Relaxed structures: MoSTe on Mo0.5W0.5S2

In the stack, the two sheets are strained by up to about 3% to share a cell.

The stack (Mo21S45Te13W8), relaxed in r2SCAN+rVV10:
87
Lattice="12.3989 0 0 6.1994 10.7383 0 0 0 24.177" pbc="T T F"
S 3.1 1.79 6.974
S 6.199 1.79 6.975
S 9.299 1.791 6.973
S 12.399 1.79 6.972
S 4.65 4.474 6.974
S 7.749 4.474 6.974
S 10.849 4.475 6.973
S 13.949 4.474 6.973
S 6.199 7.159 6.974
S 9.299 7.159 6.975
S 12.399 7.159 6.975
S 15.498 7.159 6.975
S 7.749 9.842 6.972
S 10.849 9.843 6.974
S 13.948 9.843 6.973
S 17.048 9.843 6.972
W 1.551 2.688 8.557
W 4.65 2.689 8.56
W 7.749 2.69 8.558
W 10.85 2.69 8.555
Mo 3.1 5.365 8.561
Mo 6.199 5.365 8.561
Mo 9.3 5.365 8.56
Mo 12.4 5.365 8.56
W 7.749 8.057 8.558
W 10.849 8.058 8.559
W 13.948 8.059 8.559
W 17.047 8.058 8.558
Mo 6.199 10.733 8.556
Mo 9.299 10.732 8.559
Mo 12.398 10.734 8.56
Mo 15.498 10.735 8.557
S 3.099 1.786 10.145
S 6.2 1.791 10.148
S 9.302 1.793 10.14
S 12.4 1.788 10.138
S 7.751 4.475 10.149
S 10.853 4.473 10.145
S 13.951 4.471 10.147
S 6.196 7.16 10.146
S 9.299 7.159 10.148
S 12.4 7.16 10.149
S 15.496 7.161 10.147
S 7.746 9.84 10.144
S 10.848 9.842 10.15
S 13.948 9.846 10.147
S 17.045 9.845 10.14
S 4.649 4.473 10.151
Te 5.556 0.445 13.845
Te 8.891 1.268 13.85
Te 3.172 2.927 13.846
Te 6.507 3.749 13.844
Te 9.843 4.576 13.847
Te 13.184 5.403 13.846
Te 4.127 6.226 13.845
Te 7.465 7.054 13.846
Te 10.801 7.88 13.844
Te 14.14 8.702 13.846
Te 8.421 10.361 13.848
Te 12.231 2.1 13.852
Te 17.48 9.529 13.851
Mo 0.311 0.171 15.707
Mo 3.649 0.997 15.707
Mo 6.985 1.822 15.707
Mo 10.323 2.648 15.708
Mo 13.663 3.476 15.707
Mo 4.602 4.301 15.707
Mo 7.939 5.126 15.706
Mo 11.277 5.953 15.706
Mo 14.617 6.778 15.706
Mo 5.557 7.603 15.707
Mo 8.895 8.431 15.706
Mo 12.232 9.256 15.706
Mo 15.57 10.081 15.707
S 6.511 3.749 17.15
S 13.185 5.402 17.15
S 10.802 7.88 17.15
S 5.556 0.445 17.15
S 8.893 1.272 17.151
S 12.233 2.097 17.151
S 3.17 2.924 17.151
S 9.847 4.575 17.15
S 4.125 6.228 17.15
S 7.464 7.054 17.151
S 14.14 8.704 17.15
S 17.479 9.532 17.151
S 8.416 10.359 17.15
